Relaxed point defects in Al2MgLiSbTe3 (Cm)

Each is one defect in a periodic cell, named by the atoms that it adds and removes. Nearby atoms may have rearranged, and its site needn't be the most stable one. Unless it was free, the lattice is the bulk crystal's, which may come from another functional.

One interstitial Sb atom (Al12Li6Mg6Sb7Te18, charge +3), relaxed in r2SCAN+rVV10:
49
Lattice="6.0182 -6.5317 7.7355 6.0182 6.5317 7.7355 -8.5432 -6.5317 7.6224" pbc="T T T"
Mg -0.631 -2.216 3.88
Te -0.127 0.048 5.34
Te 0.075 -4.381 5.403
Li 2.765 -4.355 5.782
Li 2.442 0.095 5.827
Te -3.796 -4.272 7.138
Te 3.575 -2.118 7.158
Te 3.616 2.211 7.18
Al -1.242 -4.18 7.646
Al 6.123 -2.245 7.895
Sb -0.36 -6.476 8.774
Sb -0.516 -2.073 9.048
Sb 6.778 0.057 9.048
Sb 6.851 -4.431 9.126
Sb 6.801 4.413 9.197
Al -5.107 -4.219 9.367
Al 2.093 -2.077 9.381
Al 2.17 2.209 9.405
Al 2.229 -6.498 9.474
Sb -2.114 -8.092 10.321
Te 2.675 -8.695 10.903
Te -4.573 -6.472 10.91
Te 2.59 -4.253 10.877
Te 2.641 0.051 10.894
Mg 5.305 -4.357 11.456
Mg -1.891 -2.283 11.476
Mg 5.368 0.069 11.482
Te 6.174 -2.177 12.852
Te -1.2 -8.752 13.038
Te -1.276 -4.538 12.955
Te -1.133 -0.156 13.057
Li 1.563 -8.575 13.442
Li 1.42 -4.228 13.46
Li 8.816 -2.121 13.508
Li 1.532 0.06 13.461
Mg -3.117 -6.524 13.564
Te 2.212 -6.4 14.881
Te 2.326 -2.062 14.973
Te 9.579 0.035 14.979
Al 5.005 -2.168 15.126
Al -2.292 -4.201 15.348
Al -2.39 -0.024 15.335
Al 4.759 -6.452 15.432
Sb 5.565 -4.239 16.744
Al 0.851 -6.518 17.075
Al 0.85 -2.228 17.157
Te 1.405 -8.641 18.6
Te 1.406 -4.399 18.626
Mg 4.163 -4.573 19.245

One interstitial Sb atom (Al12Li6Mg6Sb7Te18, charge -1), loosely relaxed in r2SCAN+rVV10:
49
Lattice="6.0182 -6.5317 7.7355 6.0182 6.5317 7.7355 -8.5432 -6.5317 7.6224" pbc="T T T"
Mg -0.638 -2.159 3.854
Te 0.014 -4.356 5.379
Te -0.01 0.007 5.427
Li 2.711 -4.329 5.765
Li 2.654 0.016 5.807
Te -3.77 -4.348 7.07
Te 3.362 -2.173 7.336
Te 3.381 2.146 7.376
Al -1.205 -4.368 7.71
Al 5.98 -2.17 7.719
Al -1.191 -0.008 7.778
Al 5.999 2.182 7.763
Sb 6.693 -4.339 9.045
Sb -0.556 -6.525 9.122
Sb -0.572 -2.211 9.135
Sb 6.648 -0.012 9.096
Sb 6.657 4.362 9.108
Al -5.25 -4.179 9.21
Al 2.064 -6.526 9.434
Al 2.043 -2.195 9.561
Al 2.053 2.184 9.593
Te 2.627 -8.653 10.976
Te 2.671 -4.392 10.956
Te 2.581 -0.02 11.06
Te -4.473 -7.913 11.349
Sb -4.448 -5.126 11.414
Mg 5.446 -4.362 11.547
Mg -2.027 -2.334 11.544
Mg -1.898 -6.389 11.602
Mg 5.355 -0.009 11.575
Te -1.391 0.011 12.96
Te -1.127 -8.657 13.148
Te 6.009 -2.179 13.139
Te -1.015 -4.277 13.255
Li 1.524 -8.704 13.465
Li 1.644 -4.323 13.491
Li 8.713 -2.269 13.505
Li 1.279 -0.016 13.518
Te 2.278 -6.541 14.833
Te 2.245 -2.157 14.911
Te 9.454 -0.025 14.953
Al -2.504 0.002 15.319
Al 4.824 -2.179 15.492
Al 0.732 -6.587 16.918
Sb 5.457 -4.346 16.889
Al 0.708 -2.501 16.982
Te 1.281 -4.635 18.532
Te 1.284 -8.52 18.561
Mg 3.982 -4.2 19.274

One interstitial Sb atom (Al12Li6Mg6Sb7Te18, charge -3), relaxed in r2SCAN+rVV10:
49
Lattice="6.0182 -6.5317 7.7355 6.0182 6.5317 7.7355 -8.5432 -6.5317 7.6224" pbc="T T T"
Al 0.08 -0.006 0.267
Mg -0.35 -2.175 3.938
Te 0.344 -4.309 5.571
Li 3.138 -4.323 5.58
Te 0.318 -0.036 5.573
Li 3.123 -0.042 5.578
Te -3.439 -4.334 7.085
Te 3.524 2.183 7.289
Te 3.269 -2.181 7.454
Al -0.969 -4.348 7.846
Al -0.985 -0.001 7.853
Al 6.088 2.196 7.991
Al 5.816 -2.174 8.114
Al -5.52 -3.86 8.828
Sb -0.402 -6.556 9.221
Sb -0.552 -2.174 9.341
Sb 7.04 4.355 9.262
Sb 6.439 -4.387 9.448
Sb 6.449 0.048 9.43
Al 2.198 -6.516 9.529
Al 2.192 2.165 9.529
Al 2.041 -2.174 9.707
Te -4.807 -5.974 10.467
Te 2.94 -8.707 10.888
Te 2.553 -4.385 11.154
Te 2.565 0.038 11.155
Mg -2.184 -6.272 11.369
Mg -2.071 -2.171 11.707
Mg 5.262 -4.493 11.896
Mg 5.28 0.152 11.886
Te -3.233 -8.703 12.052
Te -1.282 -4.397 13.219
Te 5.987 -2.17 13.216
Te -1.274 0.05 13.225
Li 1.98 -8.707 13.356
Li 8.713 -2.176 13.503
Li 1.436 -4.352 13.741
Li 1.448 0.006 13.742
Sb -0.418 -8.729 14.5
Te 2.563 -6.547 14.816
Te 9.556 -0.007 15.03
Te 2.3 -2.176 15.163
Al 4.877 -2.173 15.576
Al 0.506 -7.034 16.563
Sb 5.61 -4.323 16.957
Al 1.169 -2.184 17.587
Te 1.222 -4.92 18.209
Te 1.278 -8.712 18.536
Mg 3.845 -4.602 19.118

One interstitial Sb atom (Al12Li6Mg6Sb7Te18, charge +2, atomic moments summing to 0.5 μB), loosely relaxed in r2SCAN+rVV10:
49
Lattice="6.0182 -6.5317 7.7355 6.0182 6.5317 7.7355 -8.5432 -6.5317 7.6224" pbc="T T T"
Mg -0.593 -2.164 3.769
Te 0.068 -4.316 5.339
Te -0.1 0.004 5.399
Li 2.778 -4.343 5.762
Li 2.491 0.056 5.861
Te -3.822 -4.288 7.157
Te 3.604 -2.144 7.228
Te 3.642 2.204 7.191
Al -1.249 -4.139 7.59
Al 6.161 -2.322 8.024
Sb -0.391 -6.456 8.6
Sb -0.531 -2.085 9.077
Sb 6.769 0.046 9.094
Sb 6.956 4.403 9.155
Sb 6.829 -4.511 9.269
Al 2.175 -6.507 9.395
Al -5.129 -4.201 9.398
Al 2.079 -2.082 9.402
Al 2.143 2.227 9.377
Sb -2.087 -7.841 10.362
Te 2.669 -8.669 10.878
Te -4.583 -6.43 10.908
Te 2.562 -4.299 10.852
Te 2.624 0.073 10.888
Mg -1.9 -2.253 11.512
Mg 5.355 0.068 11.512
Mg 5.259 -4.407 11.551
Te -1.3 -4.538 12.943
Te 6.161 -2.196 12.856
Te -1.17 -0.073 13.02
Te -1.235 -8.811 13.288
Li 1.509 -8.61 13.438
Li 1.385 -4.376 13.396
Li 1.49 0.078 13.424
Li 8.797 -2.145 13.516
Mg -3.04 -6.606 13.592
Te 2.264 -2.157 14.716
Te 2.219 -6.462 14.906
Te 9.612 0.019 14.953
Al 4.884 -2.185 15.096
Al -2.35 -0.036 15.347
Al -2.264 -4.219 15.362
Al 4.77 -6.446 15.482
Sb 5.537 -4.209 16.744
Al 0.843 -6.493 17.096
Al 1.067 -2.195 17.052
Te 1.398 -8.617 18.619
Te 1.436 -4.358 18.591
Mg 4.165 -4.416 19.256

One interstitial Sb atom (Al12Li6Mg6Sb7Te18, charge -2, atomic moments summing to 0.4 μB), relaxed in r2SCAN+rVV10:
49
Lattice="6.0182 -6.5317 7.7355 6.0182 6.5317 7.7355 -8.5432 -6.5317 7.6224" pbc="T T T"
Al 0.105 -0.029 0.231
Mg -0.414 -2.174 3.923
Te 0.238 -0.028 5.547
Te 0.254 -4.315 5.552
Li 3.075 -4.321 5.616
Li 3.066 -0.042 5.616
Te -3.538 -4.328 7.093
Te 3.548 2.165 7.29
Te 3.214 -2.182 7.444
Al -1.034 -4.343 7.84
Al -1.049 -0.01 7.836
Al 5.758 -2.16 8.021
Al 6.117 2.222 7.964
Al -5.426 -3.886 8.979
Sb -0.421 -6.541 9.204
Sb 6.501 -4.356 9.332
Sb -0.573 -2.174 9.319
Sb 6.5 0.028 9.339
Sb 7.036 4.36 9.284
Al 2.184 -6.496 9.512
Al 2.179 2.142 9.507
Al 2.023 -2.175 9.719
Te -4.809 -5.988 10.543
Te 2.891 -8.711 10.851
Te 2.611 -4.38 11.139
Te 2.608 0.032 11.139
Mg -2.166 -6.279 11.381
Mg -2.012 -2.173 11.716
Mg 5.345 -4.436 11.824
Mg 5.342 0.102 11.827
Te -3.222 -8.704 12.09
Te -1.235 -4.404 13.215
Te 6.029 -2.167 13.226
Te -1.228 0.054 13.217
Li 1.954 -8.717 13.307
Li 8.731 -2.177 13.574
Li 1.47 -4.321 13.715
Li 1.476 -0.036 13.719
Sb -0.424 -8.727 14.51
Te 2.463 -6.565 14.824
Te 9.571 0.009 15.03
Te 2.308 -2.18 15.191
Al 4.886 -2.177 15.574
Al 0.582 -6.999 16.714
Sb 5.59 -4.346 16.937
Al 1.169 -2.181 17.607
Te 1.222 -4.9 18.281
Te 1.306 -8.706 18.62
Mg 3.864 -4.594 19.129

One interstitial Mg atom (Al12Li6Mg7Sb6Te18, charge +1, atomic moments summing to 0.3 μB), relaxed in r2SCAN+rVV10:
49
Lattice="6.0182 -6.5317 7.7355 6.0182 6.5317 7.7355 -8.5432 -6.5317 7.6224" pbc="T T T"
Mg -0.698 -2.284 3.754
Te 0.02 -4.353 5.406
Te -0.041 -0.015 5.373
Li 2.712 -4.359 5.836
Li 2.79 -0.101 5.819
Te -3.803 -4.354 7.217
Te 3.487 -2.21 7.291
Te 3.489 2.173 7.351
Al -8.484 -6.522 7.645
Al -1.223 -4.355 7.726
Al -1.283 -0.059 7.779
Sb -0.514 -6.513 9.093
Sb 6.766 -4.357 9.123
Sb -0.515 -2.196 9.092
Sb 6.753 -0.013 9.118
Sb 6.752 4.362 9.115
Al -5.187 -4.354 9.427
Al 2.102 -6.508 9.513
Al 2.102 -2.2 9.51
Al 2.153 2.178 9.698
Te -4.681 -6.53 10.909
Te 2.59 -8.618 11.013
Te 2.53 -4.352 10.986
Te 2.587 -0.089 11.012
Mg 5.24 -4.352 11.436
Mg -1.94 -6.556 11.496
Mg -1.936 -2.154 11.499
Mg 5.318 0.108 11.49
Te -1.271 -4.356 13.013
Te -1.237 -8.699 13.067
Te 5.981 -2.159 13.112
Te -1.24 -0.005 13.066
Li 1.44 -8.717 13.542
Li 1.407 -4.357 13.516
Li 1.438 0.007 13.543
Li 8.813 -2.082 13.554
Mg 6.849 -4.355 14.469
Te 2.185 -6.524 14.95
Te 2.186 -2.188 14.947
Te 9.504 0.026 15.029
Al -2.465 -8.725 15.38
Al -2.336 -4.358 15.369
Al 4.735 -2.119 15.515
Sb 5.485 -4.355 16.879
Al 0.821 -6.532 17.175
Al 0.82 -2.177 17.172
Te 1.34 -8.71 18.646
Te 1.329 -4.353 18.647
Mg 4.02 -4.351 19.353

One interstitial Al atom (Al13Li6Mg6Sb6Te18, charge +3), relaxed in r2SCAN+rVV10:
49
Lattice="6.0182 -6.5317 7.7355 6.0182 6.5317 7.7355 -8.5432 -6.5317 7.6224" pbc="T T T"
Al 1.208 0.023 3.003
Mg -0.781 -2.304 3.887
Te -0.02 0.013 5.335
Te 0.08 -4.343 5.451
Li 2.761 -4.367 5.812
Li 2.766 0.004 5.952
Te -3.75 -4.35 7.111
Te 3.456 -2.216 7.31
Te 3.445 2.225 7.313
Al -1.194 -4.348 7.736
Al 5.982 -2.022 7.841
Al 5.972 2.07 7.839
Sb -0.579 -6.52 9.134
Sb 6.79 -4.387 9.12
Sb -0.534 -2.192 9.113
Sb 6.803 4.43 9.117
Al -5.107 -4.239 9.283
Sb 6.749 0.028 9.301
Al 2.051 -6.52 9.462
Al 2.062 -2.142 9.516
Al 2.064 2.166 9.525
Te -4.654 -6.509 10.807
Te 2.57 -8.69 10.96
Te 2.553 -4.346 10.962
Te 2.613 0.008 10.995
Mg -1.957 -2.18 11.52
Mg 5.213 -4.203 11.63
Mg -1.695 -6.507 11.714
Mg 5.316 0.014 11.708
Te -1.258 0.024 12.997
Te -1.253 -8.745 13.225
Te -1.274 -4.259 13.218
Te 6.096 -2.164 13.18
Li 1.463 -8.689 13.509
Li 1.438 -4.348 13.512
Li 8.776 -2.164 13.541
Li 1.404 0.006 13.484
Te 2.271 -2.161 14.848
Te 2.224 -6.515 14.923
Te 9.48 0.001 15.001
Al 4.828 -2.159 15.469
Al 4.723 -6.513 15.685
Sb 5.486 -4.306 16.858
Al 0.922 -2.251 17.026
Al 0.841 -6.508 17.132
Te 1.338 -8.696 18.61
Te 1.345 -4.325 18.618
Mg 4.068 -4.294 19.269
Al 3.517 -6.51 22.986

Te in place of one Li atom (Al12Li5Mg6Sb6Te19, charge +1), loosely relaxed in r2SCAN+rVV10:
48
Lattice="6.0182 -6.5317 7.7355 6.0182 6.5317 7.7355 -8.5432 -6.5317 7.6224" pbc="T T T"
Mg -0.661 -2.283 3.732
Te -0.302 0 5.322
Te 0.031 -4.349 5.384
Li 2.697 -4.483 5.693
Te 2.333 -0.001 6.652
Te -3.772 -4.342 7.139
Te 3.555 -2.537 7.45
Te 3.561 2.539 7.449
Al -8.447 -6.534 7.629
Al -1.203 -4.371 7.699
Al -1.281 -0.004 7.79
Sb -0.539 -6.533 9.075
Sb 6.806 -4.371 9.105
Sb -0.548 -2.196 9.075
Sb 6.811 4.37 9.104
Sb 6.736 -0.001 9.151
Al -5.138 -4.389 9.35
Al 2.061 -6.535 9.513
Al 2.027 -2.224 9.586
Al 2.029 2.213 9.581
Te -4.715 -6.53 10.841
Te 2.638 -0.004 10.953
Te 2.592 -8.669 11.05
Te 2.589 -4.402 11.055
Mg -2.012 -6.533 11.458
Mg 5.356 -4.248 11.471
Mg -1.931 -2.171 11.509
Mg 5.371 -0.001 11.594
Te -1.275 -8.685 13.015
Te -1.277 -4.378 13.013
Te -1.242 0.001 13.04
Te 6.053 -2.182 13.12
Li 8.718 -2.046 13.432
Li 1.396 -8.686 13.541
Li 1.393 -4.384 13.546
Li 1.449 -0.003 13.494
Te 2.252 -2.194 14.874
Te 2.172 -6.536 14.965
Te 9.527 0.003 15.06
Al -2.332 -8.714 15.379
Al -2.329 -4.353 15.38
Al 4.82 -2.167 15.435
Sb 5.47 -4.342 16.81
Al 0.884 -2.141 17.085
Al 0.81 -6.533 17.159
Te 1.367 -8.725 18.592
Te 1.366 -4.336 18.59
Mg 4.087 -4.361 19.244

Te in place of one Li atom (Al12Li5Mg6Sb6Te19, charge -1), loosely relaxed in r2SCAN+rVV10:
48
Lattice="6.0182 -6.5317 7.7355 6.0182 6.5317 7.7355 -8.5432 -6.5317 7.6224" pbc="T T T"
Mg -0.389 -2.055 4.004
Te -0.006 -4.409 5.385
Li 2.69 -4.383 5.851
Te 1.24 -0.571 6.035
Te -3.761 -4.368 7.189
Te 3.547 -2.233 7.296
Te 3.637 2.019 7.259
Al -8.442 -6.499 7.665
Al -1.174 -4.427 7.727
Al -1.011 -0.094 7.671
Sb 6.847 -4.278 9.03
Sb -0.486 -6.593 9.104
Sb -0.62 -2.257 9.14
Sb 6.76 0.042 9.216
Sb 6.847 4.448 9.208
Al -5.114 -4.35 9.421
Al 1.994 -2.164 9.404
Al 2.173 2.167 9.397
Al 2.134 -6.591 9.489
Te 2.767 -8.786 10.92
Te -4.61 -6.476 10.919
Te 2.525 -4.294 10.882
Te 2.564 -0.031 10.939
Mg 5.327 -3.932 11.286
Mg -1.894 -6.437 11.529
Mg -1.923 -2.223 11.603
Mg 5.285 -0.011 11.58
Te 4.789 -6.121 12.754
Te -1.188 -8.658 13.003
Te 6.128 -2.11 13.149
Te -1.247 0.02 13.055
Te -1.146 -4.338 13.174
Li 1.537 -8.642 13.499
Li 1.453 -0.033 13.518
Li 1.569 -4.504 13.586
Li 8.812 -2.309 13.692
Te 2.281 -2.225 14.929
Te 9.547 -0.032 15.012
Te 2.227 -6.604 15.204
Al -2.357 -8.606 15.342
Al 4.863 -2.229 15.449
Al -2.395 -4.274 15.495
Sb 5.571 -4.41 16.764
Al 0.921 -2.103 17.163
Al 0.801 -6.539 17.319
Te 1.39 -4.288 18.708
Te 1.35 -8.754 18.754
Mg 4.157 -4.335 19.197

Te in place of one Li atom (Al12Li5Mg6Sb6Te19, charge -3), relaxed in r2SCAN+rVV10:
48
Lattice="6.0182 -6.5317 7.7355 6.0182 6.5317 7.7355 -8.5432 -6.5317 7.6224" pbc="T T T"
Al 0.119 -0.028 0.207
Te -3.293 -2.58 3.08
Mg -0.512 -2.019 4.195
Te 0.029 -4.41 5.525
Li 2.788 -4.404 6.012
Te 0.792 -0.382 6.351
Te 3.838 -2.113 6.967
Te 3.64 1.997 7.159
Te -3.721 -4.449 7.3
Al -1.338 -0.058 7.821
Al -1.131 -4.407 7.912
Al 6.127 2.187 7.942
Al 1.829 -1.73 8.696
Sb 6.884 -4.356 9.217
Sb -0.294 -6.542 9.3
Sb -0.768 -2.181 9.273
Sb 6.763 -0.036 9.291
Al 2.087 2.039 9.273
Sb 6.815 4.353 9.369
Al -5.085 -4.429 9.531
Al 2.399 -6.44 9.911
Te 2.446 -3.704 10.413
Te 2.562 -0.061 10.759
Te -4.605 -6.557 11.051
Mg 5.086 -3.922 11.306
Mg -1.843 -6.531 11.642
Mg 5.249 0.006 11.645
Mg -1.932 -2.28 11.754
Te 3.976 -6.257 12.086
Te -0.955 -8.711 13.118
Li 1.79 -4.383 13.219
Te 6.037 -2.162 13.226
Te -1.245 -0.025 13.194
Te -1.082 -4.391 13.268
Li 1.776 -8.759 13.43
Li 1.498 -0.064 13.443
Li 8.767 -2.238 13.788
Te 2.3 -2.207 15.024
Te 2.068 -6.536 15.1
Te 9.574 -0.043 15.239
Al -2.263 -8.74 15.407
Al 4.889 -2.137 15.62
Sb 5.446 -4.391 16.859
Al 0.904 -2.164 17.249
Al 0.817 -6.559 17.352
Te 1.35 -8.765 18.815
Te 1.432 -4.359 18.779
Mg 4.209 -4.332 19.356

Te in place of one Li atom (Al12Li5Mg6Sb6Te19, charge -2, atomic moments summing to 0.5 μB), loosely relaxed in r2SCAN+rVV10:
48
Lattice="6.0182 -6.5317 7.7355 6.0182 6.5317 7.7355 -8.5432 -6.5317 7.6224" pbc="T T T"
Mg -0.351 -1.979 4.08
Te 0.009 -4.402 5.394
Li 2.719 -4.326 5.939
Te 1.141 -0.345 5.96
Te 3.651 -2.086 7.148
Te -3.74 -4.382 7.233
Te 3.668 2.048 7.206
Al -1.111 -0.043 7.512
Al -8.404 -6.532 7.705
Al -1.144 -4.396 7.752
Sb -0.444 -6.565 9.132
Sb 6.874 -4.348 9.139
Sb -0.634 -2.156 9.052
Al 2.002 -2.034 9.182
Sb 6.736 0.002 9.243
Sb 6.852 4.402 9.248
Al 2.137 2.144 9.311
Al -5.087 -4.398 9.481
Al 2.18 -6.546 9.57
Te 2.507 -4.1 10.717
Te 2.746 -8.864 10.843
Te 2.547 -0.009 10.871
Te -4.556 -6.542 10.956
Mg 5.286 -4.115 11.397
Mg -1.833 -6.507 11.575
Mg -1.864 -2.244 11.567
Mg 5.253 -0.014 11.591
Te 4.243 -6.26 12.646
Te -1.092 -8.717 13.061
Te 6.091 -2.151 13.142
Te -1.237 -0.004 13.072
Te -1.094 -4.358 13.169
Li 1.639 -8.635 13.507
Li 1.672 -4.535 13.488
Li 1.471 -0.038 13.502
Li 8.79 -2.259 13.733
Te 2.288 -2.236 14.939
Te 9.58 -0.003 15.068
Te 2.107 -6.584 15.291
Al -2.323 -8.699 15.398
Al -2.368 -4.309 15.495
Al 4.871 -2.197 15.474
Sb 5.521 -4.423 16.718
Al 0.933 -2.145 17.186
Al 0.758 -6.558 17.428
Te 1.377 -8.792 18.814
Te 1.408 -4.297 18.773
Mg 4.197 -4.344 19.204

Sb in place of one Li atom (Al12Li5Mg6Sb7Te18, charge +2), relaxed in r2SCAN+rVV10:
48
Lattice="6.0182 -6.5317 7.7355 6.0182 6.5317 7.7355 -8.5432 -6.5317 7.6224" pbc="T T T"
Mg -0.589 -2.309 3.761
Te 0.029 -4.379 5.406
Te -0.138 -0.005 5.357
Li 2.696 -4.446 5.711
Te -3.78 -4.365 7.227
Te 3.502 -2.326 7.347
Te 3.499 2.339 7.349
Sb 1.762 0.006 7.507
Al -8.474 -6.534 7.636
Al -1.202 -4.402 7.712
Sb -0.544 -6.538 9.136
Sb 6.771 -4.354 9.091
Sb -0.52 -2.192 9.059
Sb 6.772 4.349 9.086
Sb 6.741 -0.006 9.161
Al -5.18 -4.406 9.428
Al 2.07 -6.531 9.496
Al 2.08 -2.312 9.624
Al 2.077 2.316 9.627
Te 2.638 0.002 10.946
Te -4.844 -6.533 11.013
Te 2.65 -8.631 11.082
Te 2.637 -4.425 11.079
Mg -2.093 -6.533 11.479
Mg 5.419 -4.234 11.498
Mg -1.929 -2.144 11.534
Mg 5.377 -0.005 11.59
Te -1.289 -8.685 13
Te -1.294 -4.379 13.003
Te 6.045 -2.164 13.14
Te -1.215 0.002 13.071
Li 8.711 -2.076 13.446
Li 1.464 -0.001 13.537
Li 1.37 -8.762 13.559
Li 1.366 -4.305 13.562
Te 2.104 -6.533 14.919
Te 2.239 -2.17 14.96
Te 9.506 0.005 15.036
Al -2.35 -8.685 15.365
Al -2.353 -4.388 15.368
Al 4.816 -2.138 15.446
Al 4.624 -6.535 15.491
Sb 5.496 -4.345 16.795
Al 0.801 -6.53 17.176
Al 0.839 -2.124 17.16
Te 1.374 -8.713 18.603
Te 1.377 -4.346 18.602
Mg 4.089 -4.387 19.27

Sb in place of one Li atom (Al12Li5Mg6Sb7Te18, charge -2), loosely relaxed in r2SCAN+rVV10:
48
Lattice="6.0182 -6.5317 7.7355 6.0182 6.5317 7.7355 -8.5432 -6.5317 7.6224" pbc="T T T"
Mg -0.663 -1.986 3.896
Te -0.202 -4.294 5.315
Te 0.151 0.135 5.433
Te 3.409 -3.836 7.204
Sb 3.451 -0.914 7.155
Te -3.85 -4.245 7.25
Te 3.498 2.209 7.453
Al -1.243 -4.26 7.718
Al 5.774 -2.021 7.745
Al -1.113 0.081 7.708
Al 5.98 -6.413 7.83
Al 6.112 2.279 7.896
Sb -0.567 -6.425 9.118
Sb 6.655 -4.182 9.14
Al 2.234 -2.175 9.116
Sb -0.45 -2.12 9.059
Sb 6.815 0.066 9.173
Sb 6.767 4.49 9.198
Al -5.278 -4.266 9.429
Al 2.05 -6.445 9.551
Al 2.065 2.279 9.661
Te -4.758 -6.385 10.967
Te 2.576 -4.239 10.996
Te 2.568 -8.588 11.14
Te 2.426 0.066 11.07
Mg -1.846 -2.101 11.495
Mg 5.158 0.088 11.464
Mg -2.017 -6.44 11.551
Mg 5.302 -4.325 11.605
Te -1.317 -8.593 13.12
Te -1.301 -4.265 13.124
Te 5.926 -2.052 13.094
Te -1.362 0.098 13.107
Li 8.336 1.202 13.101
Li 8.594 -2.502 13.381
Li 1.416 -4.262 13.534
Li 1.345 -8.597 13.615
Li 1.348 0.122 13.59
Te 2.299 -6.432 14.945
Te 2.2 -2.07 14.991
Te 9.465 -0.603 15.167
Al 4.806 -2.077 15.479
Sb 5.485 -4.247 16.852
Al 0.869 -6.39 17.13
Al 0.817 -2.019 17.211
Te 1.416 -8.605 18.618
Te 1.366 -4.246 18.631
Mg 4.083 -4.221 19.295

Sb in place of one Li atom (Al12Li5Mg6Sb7Te18, charge +1, atomic moments summing to 0.5 μB), relaxed in r2SCAN+rVV10:
48
Lattice="6.0182 -6.5317 7.7355 6.0182 6.5317 7.7355 -8.5432 -6.5317 7.6224" pbc="T T T"
Mg -0.702 -2.317 3.74
Te -0.417 -0.009 5.254
Te 0.015 -4.356 5.415
Li 2.687 -4.469 5.751
Sb 2.107 0.009 6.842
Te -3.799 -4.375 7.251
Te 3.572 -2.451 7.402
Te 3.581 2.468 7.406
Al -8.459 -6.532 7.665
Al -1.214 -4.38 7.735
Sb -0.551 -6.537 9.122
Sb 6.792 -4.363 9.138
Sb -0.558 -2.175 9.062
Sb 6.8 4.364 9.134
Sb 6.732 -0.004 9.182
Al 2.056 -6.533 9.532
Al -5.169 -4.401 9.471
Al 2.034 2.199 9.548
Al 2.03 -2.207 9.552
Te 2.56 -8.704 11.039
Te -4.774 -6.531 11.043
Te 2.558 -4.364 11.044
Te 2.624 -0.003 10.962
Mg -2.023 -6.533 11.512
Mg 5.314 -4.227 11.484
Mg -1.918 -2.16 11.526
Mg 5.358 -0.004 11.618
Te -1.254 -8.697 13.034
Te -1.26 -4.367 13.033
Te -1.243 0.002 13.076
Te 6.036 -2.181 13.151
Li 8.707 -2.051 13.49
Li 1.446 -0.002 13.533
Li 1.41 -8.734 13.576
Li 1.404 -4.332 13.578
Te 2.118 -6.532 14.979
Te 2.223 -2.159 14.984
Te 9.516 0.008 15.081
Al -2.322 -8.71 15.396
Al -2.319 -4.358 15.4
Al 4.69 -6.534 15.481
Al 4.806 -2.16 15.469
Sb 5.464 -4.361 16.798
Al 0.796 -6.532 17.2
Al 0.855 -2.129 17.205
Te 1.37 -4.349 18.649
Te 1.368 -8.713 18.65
Mg 4.102 -4.37 19.26

Sb in place of one Li atom (Al12Li5Mg6Sb7Te18, charge -1, atomic moments summing to 0.5 μB), loosely relaxed in r2SCAN+rVV10:
48
Lattice="6.0182 -6.5317 7.7355 6.0182 6.5317 7.7355 -8.5432 -6.5317 7.6224" pbc="T T T"
Mg -0.644 -2.006 3.922
Te -0.121 -4.303 5.354
Te 0.196 0.112 5.459
Te -3.822 -4.31 7.247
Sb 3.448 -0.628 7.202
Te 3.518 -3.559 7.291
Te 3.454 2.42 7.447
Al -1.222 -4.292 7.732
Al 5.826 -2.115 7.653
Al -1.151 0.069 7.694
Al 6.046 -6.462 7.848
Al 6.078 2.275 7.865
Sb -0.568 -6.454 9.129
Sb 6.717 -4.225 9.144
Sb -0.492 -2.116 9.059
Sb 6.699 0.016 9.135
Al 2.165 -2.033 9.152
Sb 6.762 4.441 9.216
Al -5.238 -4.345 9.434
Al 2.035 -6.449 9.609
Al 2.031 2.308 9.661
Te -4.757 -6.465 10.984
Te 2.569 -4.221 11.002
Te 2.476 0.071 11.051
Te 2.585 -8.592 11.157
Mg -2.025 -6.457 11.539
Mg -1.872 -2.116 11.503
Mg 5.199 0.076 11.529
Mg 5.313 -4.354 11.594
Te -1.314 -8.644 13.054
Te -1.327 -4.288 13.115
Te 5.907 -2.089 13.106
Te -1.343 0.068 13.107
Li 8.444 1.349 13.17
Li 8.581 -2.319 13.355
Li 1.395 -4.287 13.519
Li 1.344 -8.666 13.619
Li 1.358 0.061 13.583
Te 2.259 -6.47 14.901
Te 2.195 -2.119 14.991
Te 9.464 -0.399 15.16
Al 4.794 -2.099 15.487
Sb 5.459 -4.274 16.85
Al 0.801 -6.485 17.064
Al 0.813 -2.073 17.201
Te 1.397 -8.644 18.582
Te 1.322 -4.342 18.582
Mg 4.04 -4.294 19.267

Li in place of one Te atom (Al12Li7Mg6Sb6Te17, charge +3), relaxed in r2SCAN+rVV10:
48
Lattice="6.0182 -6.5317 7.7355 6.0182 6.5317 7.7355 -8.5432 -6.5317 7.6224" pbc="T T T"
Mg -0.95 -2.576 3.474
Te -0.051 -4.255 5.381
Li 2.647 -4.357 5.799
Li 2.346 0.002 5.957
Te -3.932 -4.377 7.245
Te 3.408 -2.182 7.287
Te 3.412 2.181 7.294
Al -1.357 -4.353 7.653
Al 6.042 -2.252 7.813
Al 6.043 2.25 7.824
Sb -0.602 -6.536 8.926
Sb 6.724 -4.436 9.099
Sb -0.608 -2.229 9.068
Sb 6.627 -0.003 9.138
Sb 6.73 4.436 9.105
Al 1.985 -6.533 9.378
Al -5.247 -4.351 9.488
Al 1.993 -2.128 9.5
Al 1.992 2.125 9.503
Te 2.387 -8.692 10.956
Te -4.795 -6.531 11.046
Te 2.392 -4.373 10.953
Te 2.561 -0.002 11.011
Mg 5.072 -3.954 11.208
Mg -1.951 -6.529 11.3
Mg -2.039 -2.184 11.525
Mg 5.329 -0.001 11.639
Te -1.429 -8.651 13.035
Te -1.434 -4.412 13.046
Te -1.3 -0.002 13.008
Te 5.967 -2.277 13.119
Li 1.264 -8.77 13.54
Li 1.266 -4.304 13.54
Li 8.664 -2.181 13.534
Li 1.352 -0.003 13.53
Li -3.399 -6.528 13.886
Te 2.088 -6.539 14.889
Te 2.084 -2.162 14.982
Te 9.43 -0.003 14.953
Al 4.659 -2.188 15.389
Al 4.426 -6.538 15.955
Sb 5.409 -4.313 16.799
Al 0.695 -6.533 17.125
Al 0.774 -2.183 17.227
Te 1.252 -8.678 18.633
Te 1.253 -4.388 18.635
Mg 3.979 -4.353 19.258
Al 3.467 -6.535 23.022
